Relaxed point defects in La3ScO6 (Ia-3)

Each is one defect in a periodic cell, named by the atoms that it adds and removes. Nearby atoms may have rearranged, and its site needn't be the most stable one. Unless it was free, the lattice is the bulk crystal's, which may come from another functional.

One O vacancy (La24O47Sc8), relaxed in r2SCAN:
79
Lattice="0 0 -10.9996 0 10.9996 0 10.9996 10.9996 -10.9996" pbc="T T T"
La 10.99 19.263 -21.651
O 9.685 12.763 -20.58
O 9.602 17.823 -20.244
La 10.666 10.99 -19.226
Sc 8.248 13.732 -19.223
Sc 8.251 19.232 -19.246
O 9.601 15.163 -18.248
O 9.68 20.23 -17.875
O 9.265 12.368 -17.797
O 7.259 17.867 -17.801
La 8.207 10.631 -16.525
La 8.262 16.126 -16.484
La 5.589 13.713 -16.027
O 9.268 17.878 -15.187
O 4.183 7.288 -15.119
O 6.887 9.124 -15.094
O 7.39 12.4 -15.093
O 9.71 14.73 -15.108
O 9.629 9.69 -14.733
O 6.902 15.146 -14.698
O 4.12 12.376 -14.605
La 5.144 5.514 -13.754
La 5.894 10.961 -13.775
Sc 8.268 19.248 -13.762
Sc 2.773 8.253 -13.74
Sc 2.781 13.745 -13.735
Sc 8.274 13.723 -13.713
La 10.651 16.501 -13.746
O 4.141 9.68 -12.762
O 6.895 17.806 -12.759
O 9.627 12.309 -12.73
O 6.82 12.757 -12.353
O 4.195 14.769 -12.365
O 9.69 18.244 -12.381
O 3.743 6.905 -12.335
O 7.301 9.606 -12.325
O 1.78 12.39 -12.291
O 9.25 15.106 -12.307
La 5.531 8.25 -11.363
La 10.988 13.747 -11.373
La 2.741 5.183 -11.03
La 2.77 10.636 -10.99
La 8.244 11.361 -10.968
La 8.248 16.847 -10.996
La 5.489 13.743 -10.602
O 1.72 6.882 -9.69
O 9.259 9.627 -9.657
O 1.289 3.751 -9.619
O 6.817 7.236 -9.609
O 4.162 9.178 -9.615
O 7.26 15.093 -9.641
O 3.746 12.397 -9.535
O 1.386 9.692 -9.26
O 4.064 4.2 -9.239
O 6.88 12.32 -9.179
Sc 2.611 2.871 -8.374
Sc 2.745 8.257 -8.252
La 5.192 10.908 -8.267
La 0.323 5.545 -8.236
La 5.859 16.496 -8.219
O 6.916 9.598 -7.376
O 4.111 6.831 -7.257
O 1.528 12.337 -7.233
O 1.762 4.132 -6.859
O 1.303 7.254 -6.874
O 3.616 9.587 -6.884
O 6.79 14.694 -6.836
La 5.482 8.29 -5.858
La 0.032 2.736 -5.85
La 2.759 5.869 -5.502
La 2.816 11.307 -5.439
La 0.007 8.267 -5.122
O 3.768 4.106 -4.195
O 1.826 9.638 -4.168
O 1.364 1.764 -4.104
O 1.41 6.845 -3.716
La 0.377 11.011 -2.744
O 1.392 4.185 -1.75
O 1.349 9.251 -1.387
